Relaxed crystal structures

Cd2SnSe4 (I-4), relaxed in HSE06:
{"group": "I-4", "cell": {"a": 5.878, "c": 11.887}, "sites": [["Sn", "2a", 0, 0, 0], ["Cd", "2b", 0, 0, 0.5], ["Cd", "2c", 0, 0.5, 0.25], ["Se", "8g", 0.2628, 0.2171, 0.1321]]}

SnSb2Te4 (R-3m), relaxed in HSE06:
{"group": "R-3m", "cell": {"a": 4.337, "c": 42.659}, "sites": [["Sn", "3a", 0, 0, 0], ["Sb", "6c", 0, 0, 0.4241], ["Te", "6c", 0, 0, 0.1292], ["Te", "6c", 0, 0, 0.2887]]}

Hg2SnSe4 (Pc), relaxed in HSE06:
{"group": "Pn", "cell": {"a": 8.294, "b": 7.234, "c": 6.877, "beta": 89.44}, "sites": [["Sn", "2a", 0, 0.1668, 0.5], ["Hg", "2a", 0.0008, 0.8482, 0.0001], ["Hg", "2a", 0.248, 0.325, -0.0011], ["Se", "2a", 0.9699, 0.1945, 0.8694], ["Se", "2a", 0.0249, 0.832, 0.3897], ["Se", "2a", 0.2436, 0.3547, 0.3891], ["Se", "2a", 0.7589, 0.3256, 0.3469]]}

Zn2SnTe4 (I-4), relaxed in HSE06:
{"group": "I-4", "cell": {"a": 6.085, "c": 12.249}, "sites": [["Sn", "2a", 0, 0, 0], ["Zn", "2b", 0, 0, 0.5], ["Zn", "2c", 0, 0.5, 0.25], ["Te", "8g", 0.2711, 0.2412, 0.1365]]}

Hg2SnSe4 (P-42m), relaxed in HSE06:
{"group": "P-42m", "cell": {"a": 6.067, "c": 5.671}, "sites": [["Sn", "1a", 0, 0, 0], ["Hg", "2f", 0.5, 0, 0.5], ["Se", "4n", 0.2603, 0.2603, 0.2176]]}

Hg2SnSe4 (I-42m), relaxed in HSE06:
{"group": "I-42m", "cell": {"a": 6.096, "c": 11.413}, "sites": [["Sn", "2a", 0, 0, 0], ["Hg", "4d", 0, 0.5, 0.25], ["Se", "8i", 0.2564, 0.2564, 0.1109]]}

Hg2SnSe4 (Pmn21), relaxed in HSE06:
{"group": "Pmn2_1", "cell": {"a": 8.517, "b": 7.177, "c": 6.871}, "sites": [["Sn", "2a", 0, 0.1754, 0.5], ["Hg", "4b", 0.2523, 0.3242, -0.0026], ["Se", "2a", 0, 0.1384, 0.8691], ["Se", "2a", 0, 0.853, 0.3436], ["Se", "4b", 0.2589, 0.3188, 0.3903]]}
